Relaxed structures from a DFT study of these cases:
- bis(cyclopentadienyl)cobalt adsorbed on a full inhibitor layer of acetylacetone (enol) (bound by Hacac → C5H7O2* + ½ H2; 2.7 per nm²) on bare Co(0001)
- the reaction CoCp2 → C10H9Co* + H* (by C-H scission; CoCp2 = bis(cyclopentadienyl)cobalt) at a full inhibitor layer of acetylacetone (enol) (bound by Hacac → C5H7O2* + ½ H2; 2.7 per nm²) on bare Co(0001)
- the reaction [C5H7O2]* + CoCp2 → C5H5* + [C5H7O2]Co(C5H5)* (CoCp2 = bis(cyclopentadienyl)cobalt) at a full inhibitor layer of acetylacetone (enol) (bound by Hacac → C5H7O2* + ½ H2; 2.7 per nm²) on bare Co(0001)
- the reaction CoCp2 → Co(C5H5)* + C5H5* (CoCp2 = bis(cyclopentadienyl)cobalt) at a full inhibitor layer of acetylacetone (enol) (bound by Hacac → C5H7O2* + ½ H2; 2.7 per nm²) on bare Co(0001)
- bis(cyclopentadienyl)cobalt adsorbed on a full inhibitor layer of acetylacetone (enol) (bound by Hacac → C5H7O2* + ½ H2; 2.7 per nm²), less one molecule per cell, on bare Co(0001)
- the reaction CoCp2 → C10H9Co* + H* (by C-H scission; CoCp2 = bis(cyclopentadienyl)cobalt) at a full inhibitor layer of acetylacetone (enol) (bound by Hacac → C5H7O2* + ½ H2; 2.7 per nm²), less one molecule per cell, on bare Co(0001)

They can include metastable forms and reference structures, such as a clean host or a free molecule. Learned potentials proposed many of the starting structures, and made any amorphous part.

A slab (C20Co112H28O8, net moment 201 μB), relaxed in r2SCAN+rVV10 with the first 56 atoms held:
168
Lattice="13.0347 0 0 -6.5174 11.2884 0 0 0 25" pbc="T T F"
Co 3.724 0.537 6
Co 10.242 0.537 6
Co -0.466 1.344 6
Co 6.052 1.344 6
Co 1.862 2.15 6
Co 8.38 2.15 6
Co 4.19 2.957 6
Co 10.707 2.957 6
Co 0 3.763 6
Co 6.517 3.763 6
Co 2.328 4.569 6
Co 8.845 4.569 6
Co -1.862 5.375 6
Co 4.655 5.375 6
Co 0.465 6.182 6
Co 6.983 6.182 6
Co -3.724 6.988 6
Co 2.793 6.988 6
Co -1.397 7.794 6
Co 5.121 7.794 6
Co 0.931 8.601 6
Co 7.448 8.601 6
Co -3.259 9.407 6
Co 3.259 9.407 6
Co -0.931 10.213 6
Co 5.586 10.213 6
Co -5.121 11.02 6
Co 1.397 11.02 6
Co 5.121 0.269 8.001
Co 11.638 0.269 8.001
Co 0.931 1.075 8.001
Co 7.448 1.075 8.001
Co 3.259 1.881 8.001
Co 9.776 1.881 8.001
Co -0.931 2.688 8.001
Co 5.586 2.688 8.001
Co 1.397 3.494 8.001
Co 7.914 3.494 8.001
Co 3.724 4.3 8.001
Co 10.242 4.3 8.001
Co -0.465 5.107 8.001
Co 6.052 5.107 8.001
Co 1.862 5.913 8.001
Co 8.38 5.913 8.001
Co -2.328 6.719 8.001
Co 4.19 6.719 8.001
Co 0 7.526 8.001
Co 6.517 7.526 8.001
Co -4.19 8.332 8.001
Co 2.328 8.332 8.001
Co -1.862 9.138 8.001
Co 4.655 9.138 8.001
Co 0.466 9.945 8.001
Co 6.983 9.945 8.001
Co -3.724 10.751 8.001
Co 2.793 10.751 8.001
Co -0.449 1.342 10.023
Co 0.013 3.781 10.026
Co 2.324 4.599 10.029
Co 4.65 5.394 10.022
Co -3.712 6.987 10.033
Co 7.447 8.599 10.043
Co -3.246 9.412 10.023
Co -0.941 10.229 10.015
Co -5.12 11.004 10.015
Co 1.396 11.034 10.02
Co 3.723 0.577 10.07
Co 10.265 0.558 10.063
Co 6.075 1.355 10.062
Co 1.91 2.153 10.066
Co 8.404 2.158 10.115
Co 4.203 2.928 10.077
Co 10.7 2.964 10.057
Co 6.523 3.741 10.068
Co 8.861 4.557 10.109
Co -1.847 5.365 10.066
Co 0.502 6.194 10.128
Co 6.999 6.197 10.054
Co 2.789 7.005 10.107
Co -1.361 7.796 10.059
Co 5.138 7.801 10.108
Co 0.937 8.601 10.056
Co 3.279 9.393 10.055
Co 5.606 10.201 10.115
Co 5.112 0.272 11.946
Co 0.955 1.08 11.91
Co -0.879 2.693 11.923
Co 1.392 3.473 11.923
Co 3.719 4.257 11.903
Co 6.029 5.117 11.895
Co -2.337 6.751 11.924
Co -4.138 8.353 11.948
Co 0.422 9.964 11.911
Co -3.689 10.774 11.93
Co 2.761 10.767 11.896
Co 11.648 0.296 12.025
Co 7.415 1.031 12.019
Co -0.475 5.14 12.032
Co 8.388 5.963 12.006
Co 4.169 6.674 12.038
Co 2.244 8.383 12.011
Co -1.867 9.164 11.961
Co 7.107 9.96 12.047
Co 9.856 1.865 12.093
Co 5.534 2.693 12.073
Co 7.835 3.515 12.11
Co 10.334 4.307 12.102
Co 6.59 7.529 12.061
Co -0.04 7.552 12.102
Co 4.568 9.174 12.12
Co 1.967 5.82 12.16
Co 3.243 1.847 12.423
O 8.14 2.05 13.554
O 8.612 4.735 13.557
O 4.885 7.754 13.587
O 5.239 10.413 13.627
O -0.003 6.311 13.711
C 6.529 10.156 13.943
C 9.379 1.893 14.047
O 5.715 3.196 13.983
C 9.84 4.439 14.044
C 1.104 5.611 14.006
C 6.153 7.622 14.017
O 2.103 8.573 14.03
C 7.003 8.785 13.966
C 10.242 3.05 14.08
C 2.416 6.227 14.158
O 3.076 1.897 14.34
H 7.977 8.652 14.432
H 0.462 0.873 14.521
H 0.007 3.812 14.458
H 11.192 2.872 14.575
H 3.103 5.54 14.65
H -2.753 6.445 14.642
H 2.59 11.131 14.614
H 5.907 5.614 14.689
C 2.506 7.582 14.666
H 1.745 3.704 14.753
C 0.88 4.36 14.815
H -4.792 10.992 14.914
C -5.869 11.14 14.866
C 9.586 0.751 14.99
C -2.657 5.426 15.03
C 6.412 6.53 15.001
H 10.645 0.548 15.137
H 7.477 6.329 15.09
C 5.724 3.032 15.235
H -1.61 5.248 15.258
H 7.646 3.973 15.379
C 3.421 2.076 15.55
H 0.724 4.637 15.867
H -6.294 11.029 15.873
H 9.133 0.998 15.958
C 4.646 2.567 15.998
C 6.976 3.389 15.999
H 9.794 5.35 15.957
H 6.025 6.827 15.985
C 3.031 7.808 16.052
H 3.647 8.709 16.063
H 1.404 1.934 16.291
H 7.481 2.464 16.29
H 3.594 6.954 16.423
C 2.417 1.719 16.624
H 2.178 7.975 16.718
H 2.473 0.651 16.848
H 6.734 3.93 16.916
H 4.785 2.586 17.072
H 2.622 2.266 17.543

A slab (C25Co113H31O6, net moment 200.9 μB), relaxed in r2SCAN+rVV10 with the first 56 atoms held:
175
Lattice="13.0347 0 0 -6.5174 11.2884 0 0 0 25" pbc="T T F"
Co 3.724 0.537 6
Co 10.242 0.537 6
Co -0.466 1.344 6
Co 6.052 1.344 6
Co 1.862 2.15 6
Co 8.38 2.15 6
Co 4.19 2.957 6
Co 10.707 2.957 6
Co 0 3.763 6
Co 6.517 3.763 6
Co 2.328 4.569 6
Co 8.845 4.569 6
Co -1.862 5.375 6
Co 4.655 5.375 6
Co 0.465 6.182 6
Co 6.983 6.182 6
Co -3.724 6.988 6
Co 2.793 6.988 6
Co -1.397 7.794 6
Co 5.121 7.794 6
Co 0.931 8.601 6
Co 7.448 8.601 6
Co -3.259 9.407 6
Co 3.259 9.407 6
Co -0.931 10.213 6
Co 5.586 10.213 6
Co -5.121 11.02 6
Co 1.397 11.02 6
Co 5.121 0.269 8.001
Co 11.638 0.269 8.001
Co 0.931 1.075 8.001
Co 7.448 1.075 8.001
Co 3.259 1.881 8.001
Co 9.776 1.881 8.001
Co -0.931 2.688 8.001
Co 5.586 2.688 8.001
Co 1.397 3.494 8.001
Co 7.914 3.494 8.001
Co 3.724 4.3 8.001
Co 10.242 4.3 8.001
Co -0.465 5.107 8.001
Co 6.052 5.107 8.001
Co 1.862 5.913 8.001
Co 8.38 5.913 8.001
Co -2.328 6.719 8.001
Co 4.19 6.719 8.001
Co 0 7.526 8.001
Co 6.517 7.526 8.001
Co -4.19 8.332 8.001
Co 2.328 8.332 8.001
Co -1.862 9.138 8.001
Co 4.655 9.138 8.001
Co 0.466 9.945 8.001
Co 6.983 9.945 8.001
Co -3.724 10.751 8.001
Co 2.793 10.751 8.001
Co -0.47 1.349 10.018
Co 1.897 2.148 10.042
Co -0.001 3.778 10.023
Co 8.851 4.578 10.032
Co -1.837 5.374 10.048
Co 6.977 6.21 10.04
Co -3.714 7.001 10.011
Co -1.359 7.794 10.047
Co -3.256 9.423 10.018
Co -0.919 10.235 10.044
Co -5.112 11.013 10.045
Co 1.392 11.004 10.024
Co 3.751 0.55 10.122
Co 10.249 0.558 10.056
Co 6.045 1.365 10.057
Co 8.405 2.152 10.05
Co 4.209 2.945 10.128
Co 10.689 2.961 10.079
Co 6.518 3.739 10.065
Co 2.345 4.584 10.051
Co 4.656 5.378 10.054
Co 0.497 6.192 10.144
Co 2.802 6.996 10.074
Co 5.125 7.812 10.096
Co 0.941 8.586 10.109
Co 7.431 8.605 10.072
Co 3.275 9.387 10.085
Co 5.6 10.204 10.118
Co 0.879 1.094 11.899
Co 7.48 1.072 11.906
Co -0.936 2.703 11.932
Co 1.361 3.511 11.901
Co 6.107 5.079 11.924
Co 8.383 5.922 11.916
Co -2.377 6.744 11.914
Co -4.159 8.34 11.938
Co -1.888 9.156 11.9
Co 2.782 10.76 11.908
Co 11.608 0.285 11.993
Co 7.956 3.504 11.97
Co 3.747 4.315 12.015
Co 10.25 4.356 11.972
Co -0.485 5.109 12.045
Co 4.251 6.674 12.013
Co 0.476 9.972 12.005
Co -3.733 10.75 12.008
Co 5.215 0.227 12.089
Co 3.127 1.871 12.149
Co 9.776 1.896 12.103
Co 1.96 5.872 12.094
Co 6.587 7.52 12.072
Co 2.36 8.298 12.081
Co 7.081 9.979 12.079
Co 5.667 2.664 12.176
Co -0.136 7.523 12.175
Co 4.606 9.185 12.172
O 3.915 3.045 13.586
O 5.169 7.771 13.622
O 0.682 8.752 13.582
O 3.218 0.414 13.673
O -0.024 6.094 13.716
O 5.117 10.52 13.703
C 4.507 0.144 13.974
C 5.445 1.251 14.038
C 1.278 5.87 14.007
C 2.214 6.976 14.048
C 6.417 10.43 14.047
C 8.976 2.457 14.124
C 5.081 2.646 14.126
C 6.438 7.87 14.06
C 1.886 8.379 14.059
C 7.066 9.168 14.11
H 8.115 1.841 14.331
C 10.336 1.983 14.328
H 0.274 1.239 14.353
C 9.006 3.888 14.44
H 10.63 0.954 14.468
H 1.17 3.767 14.475
H 8.149 4.539 14.473
H 3.167 6.745 14.514
H -2.308 9.372 14.51
H 6.364 0.999 14.561
C 11.169 3.124 14.636
C 10.366 4.302 14.606
H -4.979 9.177 14.558
H 6.604 5.845 14.683
H 2.416 10.347 14.692
H -0.8 3.1 14.8
H -2.315 5.309 14.77
C 0.419 0.285 14.872
C 1.541 4.698 14.914
C -1.803 10.264 14.897
C 6.91 6.829 15.026
C 2.52 9.315 15.04
H -0.747 10.029 15.018
H 1.478 0.177 15.093
H 5.323 4.515 15.103
H 2.605 4.57 15.101
H 7.997 6.853 15.118
H 3.578 9.096 15.169
C 5.55 3.466 15.284
H 6.613 3.34 15.484
H -0.154 0.321 15.808
H 1.02 4.863 15.867
H -2.237 10.505 15.877
H 6.47 7.01 16.017
H 2.01 9.221 16.008
Co 9.799 3.021 16.1
H 5 3.152 16.181
H 7.65 1.624 17.311
H 10.131 0.59 17.487
C 8.555 2.171 17.528
C 9.862 1.626 17.624
C 8.661 3.583 17.722
H 7.845 4.289 17.683
C 10.771 2.698 17.904
H -1.195 2.602 18.019
C 10.025 3.901 17.992
H -2.612 4.887 18.17

A slab (C25Co113H31O6, net moment 199.4 μB), relaxed in r2SCAN+rVV10 with the first 56 atoms held:
175
Lattice="13.0347 0 0 -6.5174 11.2884 0 0 0 25" pbc="T T F"
Co 3.724 0.537 6
Co 10.242 0.537 6
Co -0.466 1.344 6
Co 6.052 1.344 6
Co 1.862 2.15 6
Co 8.38 2.15 6
Co 4.19 2.957 6
Co 10.707 2.957 6
Co 0 3.763 6
Co 6.517 3.763 6
Co 2.328 4.569 6
Co 8.845 4.569 6
Co -1.862 5.375 6
Co 4.655 5.375 6
Co 0.465 6.182 6
Co 6.983 6.182 6
Co -3.724 6.988 6
Co 2.793 6.988 6
Co -1.397 7.794 6
Co 5.121 7.794 6
Co 0.931 8.601 6
Co 7.448 8.601 6
Co -3.259 9.407 6
Co 3.259 9.407 6
Co -0.931 10.213 6
Co 5.586 10.213 6
Co -5.121 11.02 6
Co 1.397 11.02 6
Co 5.121 0.269 8.001
Co 11.638 0.269 8.001
Co 0.931 1.075 8.001
Co 7.448 1.075 8.001
Co 3.259 1.881 8.001
Co 9.776 1.881 8.001
Co -0.931 2.688 8.001
Co 5.586 2.688 8.001
Co 1.397 3.494 8.001
Co 7.914 3.494 8.001
Co 3.724 4.3 8.001
Co 10.242 4.3 8.001
Co -0.465 5.107 8.001
Co 6.052 5.107 8.001
Co 1.862 5.913 8.001
Co 8.38 5.913 8.001
Co -2.328 6.719 8.001
Co 4.19 6.719 8.001
Co 0 7.526 8.001
Co 6.517 7.526 8.001
Co -4.19 8.332 8.001
Co 2.328 8.332 8.001
Co -1.862 9.138 8.001
Co 4.655 9.138 8.001
Co 0.466 9.945 8.001
Co 6.983 9.945 8.001
Co -3.724 10.751 8.001
Co 2.793 10.751 8.001
Co -0.478 1.357 10.028
Co 6.05 1.359 10.041
Co 1.897 2.148 10.037
Co 8.403 2.151 10.046
Co -0.005 3.772 10.029
Co 6.514 3.751 10.036
Co 8.869 4.575 10.044
Co 6.979 6.207 10.044
Co -3.721 6.998 10.015
Co -1.367 7.789 10.048
Co -3.26 9.421 10.021
Co -5.115 11.014 10.043
Co 1.392 11.005 10.027
Co 3.748 0.549 10.114
Co 10.253 0.551 10.053
Co 4.217 2.942 10.137
Co 10.702 2.969 10.088
Co 2.347 4.579 10.051
Co -1.849 5.366 10.068
Co 4.651 5.378 10.056
Co 0.495 6.195 10.129
Co 2.799 6.997 10.073
Co 5.12 7.812 10.098
Co 0.938 8.589 10.113
Co 7.429 8.604 10.071
Co 3.274 9.388 10.089
Co -0.921 10.235 10.05
Co 5.598 10.203 10.118
Co 0.873 1.096 11.893
Co 7.493 1.088 11.924
Co 1.35 3.511 11.893
Co 7.925 3.508 11.936
Co 6.089 5.073 11.92
Co 8.382 5.896 11.933
Co -2.388 6.721 11.921
Co -4.163 8.328 11.936
Co -1.89 9.153 11.901
Co 2.776 10.77 11.914
Co 11.607 0.28 11.997
Co 9.767 1.889 12.048
Co -0.945 2.715 11.99
Co 3.723 4.291 12.036
Co -0.482 5.129 12.019
Co 4.242 6.668 12.016
Co 0.469 9.983 12.012
Co -3.728 10.739 12.006
Co 5.205 0.262 12.073
Co 3.119 1.884 12.142
Co 5.701 2.677 12.146
Co 10.231 4.315 12.078
Co 1.951 5.87 12.086
Co 6.58 7.519 12.063
Co 2.356 8.302 12.08
Co 7.083 9.982 12.072
Co -0.145 7.533 12.17
Co 4.604 9.185 12.183
O 3.303 0.423 13.64
O 3.739 3.087 13.634
O 5.199 7.767 13.638
O 0.667 8.76 13.584
O -0.06 6.119 13.704
O 5.126 10.546 13.715
H -0.991 2.874 13.93
C 4.596 0.25 13.988
C 5.46 1.417 13.989
C 4.995 2.794 14.036
C 10.945 3.005 13.974
C 1.242 5.879 13.994
C 2.196 6.974 14.023
C 1.874 8.38 14.048
C 6.432 10.452 14.036
C 6.471 7.887 14.057
C 7.082 9.191 14.101
H 0.23 1.261 14.423
H 10.347 0.9 14.533
H 6.414 1.254 14.481
C 10.41 4.252 14.517
H -2.114 5.204 14.493
H 3.142 6.733 14.498
H -4.958 9.208 14.537
C 10.117 1.955 14.574
H 0.956 3.835 14.592
H 6.82 5.846 14.586
H -2.118 9.489 14.59
H 2.39 10.337 14.711
C 0.463 0.289 14.866
C 1.474 4.734 14.939
H 5.178 4.714 14.92
C -1.659 10.416 14.948
H 1.542 0.215 14.983
H 2.53 4.497 15.034
C 7.005 6.84 14.985
C 2.512 9.301 15.039
C 5.485 3.69 15.131
H 8.081 6.969 15.109
H 3.574 9.091 15.149
H -0.593 10.239 15.076
C 8.979 2.559 15.184
H 6.566 3.648 15.238
C 9.168 3.97 15.168
H 8.142 2.03 15.613
H 8.5 4.709 15.579
H -0.016 0.248 15.852
H 1.071 5.005 15.922
H -2.105 10.668 15.92
H 6.52 6.93 15.968
H 2.017 9.183 16.013
H 5.025 3.382 16.079
Co 10.61 3.074 16.241
H 0.318 2.644 16.757
C -0.631 2.821 17.239
H -0.763 5.052 17.326
H 11.566 0.762 17.512
C -1.2 4.089 17.542
C 11.458 1.828 17.636
C 10.342 2.481 18.244
C 10.567 3.875 18.172
H 9.888 4.648 18.499
H 9.458 1.995 18.627

A slab (C15Co112H21O6, net moment 200.5 μB), relaxed in r2SCAN+rVV10 with the first 56 atoms held:
154
Lattice="13.0347 0 0 -6.5174 11.2884 0 0 0 25" pbc="T T F"
Co 3.724 0.537 6
Co 10.242 0.537 6
Co -0.466 1.344 6
Co 6.052 1.344 6
Co 1.862 2.15 6
Co 8.38 2.15 6
Co 4.19 2.957 6
Co 10.707 2.957 6
Co 0 3.763 6
Co 6.517 3.763 6
Co 2.328 4.569 6
Co 8.845 4.569 6
Co -1.862 5.375 6
Co 4.655 5.375 6
Co 0.465 6.182 6
Co 6.983 6.182 6
Co -3.724 6.988 6
Co 2.793 6.988 6
Co -1.397 7.794 6
Co 5.121 7.794 6
Co 0.931 8.601 6
Co 7.448 8.601 6
Co -3.259 9.407 6
Co 3.259 9.407 6
Co -0.931 10.213 6
Co 5.586 10.213 6
Co -5.121 11.02 6
Co 1.397 11.02 6
Co 5.121 0.269 8.001
Co 11.638 0.269 8.001
Co 0.931 1.075 8.001
Co 7.448 1.075 8.001
Co 3.259 1.881 8.001
Co 9.776 1.881 8.001
Co -0.931 2.688 8.001
Co 5.586 2.688 8.001
Co 1.397 3.494 8.001
Co 7.914 3.494 8.001
Co 3.724 4.3 8.001
Co 10.242 4.3 8.001
Co -0.465 5.107 8.001
Co 6.052 5.107 8.001
Co 1.862 5.913 8.001
Co 8.38 5.913 8.001
Co -2.328 6.719 8.001
Co 4.19 6.719 8.001
Co 0 7.526 8.001
Co 6.517 7.526 8.001
Co -4.19 8.332 8.001
Co 2.328 8.332 8.001
Co -1.862 9.138 8.001
Co 4.655 9.138 8.001
Co 0.466 9.945 8.001
Co 6.983 9.945 8.001
Co -3.724 10.751 8.001
Co 2.793 10.751 8.001
Co 10.26 0.538 10.041
Co -0.471 1.343 10.025
Co 1.895 2.151 10.048
Co 8.39 2.152 10.031
Co 10.706 2.968 10.032
Co 6.514 3.747 10.046
Co 0.002 3.784 10.032
Co 8.853 4.578 10.029
Co 6.986 6.21 10.046
Co -3.714 6.996 10.023
Co -3.256 9.423 10.025
Co 1.4 11.011 10.034
Co 3.748 0.552 10.123
Co 6.049 1.356 10.052
Co 4.21 2.945 10.132
Co 2.345 4.581 10.061
Co -1.837 5.38 10.055
Co 4.655 5.382 10.054
Co 0.495 6.189 10.149
Co 2.795 6.997 10.078
Co -1.365 7.791 10.052
Co 5.123 7.819 10.101
Co 0.938 8.589 10.11
Co 7.433 8.609 10.078
Co 3.278 9.387 10.099
Co -0.918 10.235 10.053
Co 5.602 10.208 10.14
Co -5.111 11.016 10.053
Co 0.877 1.101 11.91
Co 7.498 1.091 11.943
Co -0.948 2.701 11.925
Co 1.348 3.507 11.917
Co 6.106 5.077 11.918
Co 8.392 5.895 11.946
Co -2.382 6.718 11.935
Co -4.159 8.327 11.938
Co -1.886 9.144 11.91
Co 2.783 10.777 11.922
Co 11.587 0.313 12.039
Co 9.775 1.905 11.951
Co 7.946 3.506 11.951
Co 3.742 4.314 12.028
Co 10.241 4.299 11.96
Co 4.253 6.682 12.007
Co 0.482 9.983 12.008
Co -3.725 10.745 12.021
Co 5.211 0.247 12.076
Co 5.69 2.672 12.122
Co -0.518 5.086 12.073
Co 1.949 5.867 12.102
Co 6.588 7.517 12.066
Co 2.367 8.304 12.089
Co 7.081 9.985 12.083
Co 3.137 1.893 12.159
Co -0.126 7.526 12.16
Co 4.618 9.183 12.195
O 3.895 3.096 13.616
O 0.739 8.741 13.563
O 3.33 0.437 13.655
O -0.009 6.123 13.682
O 5.283 7.772 13.652
O 5.066 10.542 13.718
C 4.618 0.23 14.003
C 5.525 1.362 14.007
C 5.126 2.754 14.049
C 1.267 5.864 14.03
C 2.233 6.942 14.06
C 6.543 7.964 14.073
C 1.922 8.352 14.072
C 6.351 10.517 14.094
C 7.076 9.305 14.155
H 6.482 1.166 14.484
H -0.091 1.341 14.464
H 3.175 6.695 14.541
H 0.913 3.821 14.57
H 7.02 5.931 14.587
H -4.973 9.378 14.603
H -2.134 9.459 14.564
H 2.488 10.31 14.722
H 5.453 4.694 14.84
C 0.309 0.415 14.884
H 1.397 0.469 14.917
C 1.456 4.692 14.948
C -1.658 10.372 14.938
C 7.148 6.934 14.983
H 6.8 3.564 15.131
C 5.716 3.663 15.079
H 2.506 4.429 15.056
H 8.216 7.116 15.104
C 2.553 9.274 15.064
H -0.595 10.176 15.064
H 3.601 9.025 15.219
H -0.074 0.32 15.908
H 1.041 4.946 15.931
H -2.098 10.612 15.914
H 6.669 6.995 15.97
H 2.02 9.185 16.019
H 5.294 3.421 16.063

A slab (C15Co112H21O6, net moment 200.5 μB), relaxed in r2SCAN+rVV10 with the first 56 atoms held:
154
Lattice="13.0347 0 0 -6.5174 11.2884 0 0 0 25" pbc="T T F"
Co 3.724 0.537 6
Co 10.242 0.537 6
Co -0.466 1.344 6
Co 6.052 1.344 6
Co 1.862 2.15 6
Co 8.38 2.15 6
Co 4.19 2.957 6
Co 10.707 2.957 6
Co 0 3.763 6
Co 6.517 3.763 6
Co 2.328 4.569 6
Co 8.845 4.569 6
Co -1.862 5.375 6
Co 4.655 5.375 6
Co 0.465 6.182 6
Co 6.983 6.182 6
Co -3.724 6.988 6
Co 2.793 6.988 6
Co -1.397 7.794 6
Co 5.121 7.794 6
Co 0.931 8.601 6
Co 7.448 8.601 6
Co -3.259 9.407 6
Co 3.259 9.407 6
Co -0.931 10.213 6
Co 5.586 10.213 6
Co -5.121 11.02 6
Co 1.397 11.02 6
Co 5.121 0.269 8.001
Co 11.638 0.269 8.001
Co 0.931 1.075 8.001
Co 7.448 1.075 8.001
Co 3.259 1.881 8.001
Co 9.776 1.881 8.001
Co -0.931 2.688 8.001
Co 5.586 2.688 8.001
Co 1.397 3.494 8.001
Co 7.914 3.494 8.001
Co 3.724 4.3 8.001
Co 10.242 4.3 8.001
Co -0.465 5.107 8.001
Co 6.052 5.107 8.001
Co 1.862 5.913 8.001
Co 8.38 5.913 8.001
Co -2.328 6.719 8.001
Co 4.19 6.719 8.001
Co 0 7.526 8.001
Co 6.517 7.526 8.001
Co -4.19 8.332 8.001
Co 2.328 8.332 8.001
Co -1.862 9.138 8.001
Co 4.655 9.138 8.001
Co 0.466 9.945 8.001
Co 6.983 9.945 8.001
Co -3.724 10.751 8.001
Co 2.793 10.751 8.001
Co 10.261 0.537 10.041
Co -0.469 1.343 10.028
Co 1.895 2.151 10.049
Co 8.392 2.152 10.032
Co 10.708 2.967 10.032
Co 6.512 3.745 10.049
Co 0.002 3.783 10.032
Co 8.853 4.577 10.029
Co 6.987 6.21 10.045
Co -3.713 6.995 10.023
Co -3.255 9.422 10.024
Co 1.4 11.012 10.034
Co 3.75 0.552 10.124
Co 6.048 1.358 10.06
Co 4.207 2.947 10.126
Co 2.345 4.583 10.058
Co -1.836 5.379 10.055
Co 4.656 5.384 10.051
Co 0.495 6.189 10.149
Co 2.797 6.997 10.079
Co -1.363 7.79 10.052
Co 5.124 7.818 10.101
Co 0.94 8.589 10.111
Co 7.435 8.61 10.078
Co 3.277 9.387 10.097
Co -0.917 10.235 10.051
Co 5.603 10.208 10.137
Co -5.11 11.017 10.053
Co 0.88 1.101 11.914
Co 7.498 1.089 11.946
Co -0.946 2.702 11.927
Co 1.354 3.507 11.917
Co 6.111 5.083 11.917
Co 8.394 5.894 11.946
Co -2.381 6.716 11.935
Co -4.157 8.326 11.938
Co -1.885 9.141 11.908
Co 2.784 10.777 11.922
Co 11.588 0.316 12.038
Co 9.776 1.906 11.951
Co 7.945 3.504 11.953
Co 3.748 4.32 12.017
Co 10.241 4.298 11.961
Co 4.255 6.682 12.009
Co 0.484 9.979 12.006
Co -3.726 10.742 12.018
Co 5.212 0.238 12.082
Co 5.68 2.671 12.128
Co -0.517 5.085 12.072
Co 1.952 5.867 12.1
Co 6.591 7.519 12.068
Co 2.368 8.306 12.091
Co 7.083 9.986 12.084
Co 3.141 1.889 12.156
Co -0.124 7.524 12.163
Co 4.623 9.184 12.188
O 3.955 3.079 13.596
O 0.737 8.738 13.565
O 3.335 0.43 13.654
O 0 6.117 13.681
O 5.274 7.774 13.652
O 5.081 10.544 13.711
C 4.619 0.204 14.008
C 5.541 1.322 14.024
C 1.278 5.861 14.026
C 5.163 2.717 14.071
C 2.239 6.943 14.057
C 6.536 7.956 14.073
C 1.925 8.352 14.069
C 6.365 10.511 14.09
C 7.079 9.293 14.153
H 6.496 1.109 14.499
H -0.051 1.336 14.454
H 3.183 6.698 14.535
H 0.929 3.816 14.563
H 7 5.92 14.585
H -4.969 9.358 14.6
H -2.164 9.432 14.551
H 2.497 10.31 14.711
C 0.328 0.405 14.883
H 1.416 0.442 14.933
C 1.474 4.686 14.94
H 5.486 4.652 14.868
C -1.678 10.335 14.935
H 2.526 4.425 15.038
C 7.131 6.922 14.985
H 6.838 3.525 15.147
C 5.753 3.622 15.102
H 8.199 7.098 15.111
C 2.56 9.276 15.056
H -0.618 10.123 15.067
H 3.607 9.024 15.21
H -0.074 0.319 15.901
H 1.067 4.936 15.928
H -2.121 10.573 15.911
H 6.646 6.983 15.969
H 2.029 9.191 16.013
H 5.338 3.374 16.087
